Relaxed structures from a DFT study of a free-standing (001) film of 6 cation layers cut from antipolar orthorhombic (Pbca) ZrO2; indexed on a 10.1 × 5.3 × 5.1 Å cell, at -1.5% biaxial strain, bare

They can include metastable forms, forms that only their symmetry keeps from distorting, and reference structures, such as a clean host or a free molecule. Many lattices were held, and may come from another functional. Learned potentials proposed many of the starting structures, and made any amorphous part.

A bulk crystal (ZrO2), relaxed in r2SCAN+rVV10 with the lattice of the film's plane held:
{"group": "Pbca", "cell": {"a": 5.142, "b": 9.917, "c": 5.184}, "sites": [["O", "8c", 0.0025, 0.0241, 0.2381], ["O", "8c", 0.1327, 0.7082, 0.8782], ["Zr", "8c", 0.2452, 0.1149, 0.5342]]}

A film (48 O and 24 Zr atoms), relaxed in r2SCAN+rVV10:
72
Lattice="5.1838 0 0 0 9.9174 0 0 0 29.2" pbc="T T F"
O 1.615 4.969 7.012
O 4.207 9.904 7.012
O 1.899 1.835 7.727
O 4.491 3.12 7.727
Zr 0.021 1.316 8.181
Zr 2.613 3.639 8.18
Zr 0.391 5.96 8.229
Zr 2.982 8.914 8.228
O 1.922 7.116 8.779
O 4.514 7.757 8.777
O 3.911 5.183 9.348
O 1.319 9.69 9.348
O 3.837 0.262 9.537
O 1.245 4.693 9.537
O 0.557 2.051 10.238
O 3.148 2.903 10.238
Zr 2.468 6.113 10.706
Zr 5.06 8.759 10.706
Zr 2.353 1.139 10.781
Zr 4.945 3.816 10.78
O 0.657 7.007 11.333
O 3.25 7.864 11.333
O 3.953 0.234 12.03
O 1.361 4.721 12.03
O 3.835 5.212 12.021
O 1.243 9.66 12.02
O 1.955 2.04 12.746
O 4.546 2.914 12.746
Zr 0.158 1.14 13.34
Zr 2.75 3.815 13.34
Zr 0.201 6.093 13.292
Zr 2.793 8.779 13.292
O 1.979 7.018 13.904
O 4.571 7.854 13.904
O 3.828 0.234 14.607
O 1.236 4.72 14.607
O 3.946 5.193 14.593
O 1.355 9.679 14.593
O 0.611 2.059 15.295
O 3.203 2.896 15.296
Zr 2.389 1.134 15.908
Zr 4.982 3.821 15.908
Zr 2.432 6.098 15.86
Zr 5.024 8.774 15.86
O 0.636 6.999 16.454
O 3.227 7.874 16.454
O 3.939 0.254 17.18
O 1.347 4.702 17.179
O 3.821 5.193 17.17
O 1.229 9.68 17.17
O 1.933 2.049 17.867
O 4.525 2.906 17.867
Zr 0.237 6.098 18.419
Zr 2.83 8.775 18.42
Zr 0.122 1.155 18.494
Zr 2.714 3.801 18.494
O 2.034 7.01 18.962
O 4.626 7.862 18.962
O 3.937 5.221 19.662
O 1.346 9.652 19.663
O 3.864 0.224 19.852
O 1.272 4.731 19.851
O 0.668 2.157 20.423
O 3.26 2.798 20.421
Zr 2.2 1.001 20.972
Zr 4.792 3.954 20.971
Zr 2.569 6.274 21.02
Zr 5.161 8.598 21.019
O 0.691 6.794 21.473
O 3.283 8.079 21.473
O 0.975 0.01 22.188
O 3.567 4.945 22.188

A film (48 O and 24 Zr atoms), relaxed in r2SCAN+rVV10:
72
Lattice="5.1838 0 0 0 9.9174 0 0 0 29.2" pbc="T T F"
O 4.069 5.035 7.009
O 1.479 9.834 7.009
O 3.888 2.021 7.466
O 1.296 2.93 7.467
Zr 0.404 1.295 8.086
Zr 2.996 3.655 8.086
Zr 0.029 6.037 8.251
Zr 2.62 8.832 8.252
O 1.909 7.022 8.654
O 4.501 7.846 8.655
O 3.821 0.21 9.424
O 1.229 4.74 9.424
O 3.928 5.171 9.553
O 1.336 9.696 9.553
O 0.707 2.094 10.11
O 3.299 2.856 10.111
Zr 2.383 6.072 10.697
Zr 4.975 8.793 10.697
Zr 2.454 1.141 10.792
Zr 5.046 3.809 10.792
O 0.593 7.01 11.296
O 3.185 7.856 11.296
O 3.95 0.226 12.029
O 1.359 4.723 12.029
O 3.812 5.196 12.062
O 1.22 9.67 12.061
O 1.964 2.066 12.721
O 4.556 2.883 12.72
Zr 0.166 6.102 13.283
Zr 2.758 8.766 13.283
Zr 0.178 1.128 13.352
Zr 2.771 3.821 13.352
O 1.967 7.013 13.898
O 4.559 7.855 13.899
O 3.826 0.231 14.6
O 1.234 4.72 14.6
O 3.952 5.196 14.614
O 1.36 9.671 14.615
O 0.629 2.06 15.293
O 3.22 2.89 15.293
Zr 2.4 1.129 15.913
Zr 4.992 3.821 15.913
Zr 2.428 6.096 15.861
Zr 5.02 8.772 15.862
O 0.633 6.999 16.457
O 3.225 7.87 16.457
O 3.943 0.25 17.182
O 1.351 4.702 17.181
O 3.822 5.19 17.176
O 1.23 9.678 17.177
O 1.938 2.049 17.869
O 4.53 2.903 17.869
Zr 0.238 6.097 18.422
Zr 2.83 8.772 18.423
Zr 0.127 1.152 18.498
Zr 2.719 3.8 18.498
O 2.035 7.008 18.966
O 4.628 7.86 18.966
O 3.94 5.22 19.667
O 1.349 9.649 19.668
O 3.867 0.222 19.854
O 1.274 4.729 19.854
O 0.674 2.155 20.426
O 3.265 2.796 20.424
Zr 2.204 0.998 20.976
Zr 4.796 3.952 20.975
Zr 2.571 6.273 21.023
Zr 5.164 8.596 21.023
O 0.694 6.792 21.477
O 3.286 8.077 21.477
O 0.977 0.008 22.191
O 3.57 4.943 22.191

A film (48 O and 24 Zr atoms), relaxed in r2SCAN+rVV10:
72
Lattice="5.1838 0 0 0 9.9174 0 0 0 29.2" pbc="T T F"
O 1.615 4.97 7.009
O 4.209 9.906 7.011
O 1.901 1.837 7.729
O 4.491 3.121 7.728
Zr 0.022 1.318 8.18
Zr 2.613 3.643 8.179
Zr 0.389 5.964 8.222
Zr 2.982 8.918 8.227
O 1.921 7.12 8.772
O 4.512 7.761 8.776
O 3.91 5.186 9.342
O 1.318 9.693 9.352
O 3.836 0.269 9.534
O 1.244 4.698 9.532
O 0.557 2.055 10.238
O 3.147 2.91 10.243
Zr 2.468 6.12 10.701
Zr 5.057 8.765 10.705
Zr 2.353 1.144 10.781
Zr 4.948 3.821 10.777
O 0.655 7.014 11.329
O 3.244 7.873 11.327
O 3.953 0.241 12.026
O 1.361 4.728 12.02
O 3.838 5.217 12.012
O 1.24 9.666 12.026
O 1.956 2.042 12.751
O 4.556 2.919 12.752
Zr 0.16 1.14 13.343
Zr 2.754 3.824 13.327
Zr 0.198 6.102 13.289
Zr 2.785 8.787 13.29
O 1.982 7.019 13.885
O 4.568 7.87 13.894
O 3.823 0.244 14.59
O 1.243 4.717 14.586
O 3.943 5.2 14.58
O 1.356 9.682 14.617
O 0.615 2.043 15.328
O 3.204 2.898 15.285
Zr 2.419 1.145 15.907
Zr 5.004 3.828 15.882
Zr 2.424 6.116 15.854
Zr 5.002 8.76 15.862
O 0.586 6.968 16.358
O 3.194 7.886 16.441
O 3.933 0.241 17.121
O 3.84 5.193 17.138
O 1.349 4.707 17.173
O 1.256 9.675 17.223
O 4.535 2.885 17.793
O 1.937 2.097 17.97
Zr 0.13 1.118 18.378
Zr 0.185 6.148 18.37
Zr 2.801 3.873 18.467
Zr 2.779 8.763 18.504
O 2.037 6.908 18.758
O 4.724 8.027 18.786
O 3.825 0.358 19.627
O 3.974 5.28 19.669
O 1.285 4.718 19.87
O 1.256 0.061 19.98
O 3.569 2.846 20.321
O 3.069 8.082 20.749
Zr 2.434 6.226 20.913
Zr 4.882 8.83 20.964
Zr 2.592 1.269 21.11
Zr 4.911 4.057 21.177
O 0.608 7.044 21.409
O 1.018 2.516 21.605
O 3.918 0.265 22.191
O 3.509 5.078 22.188
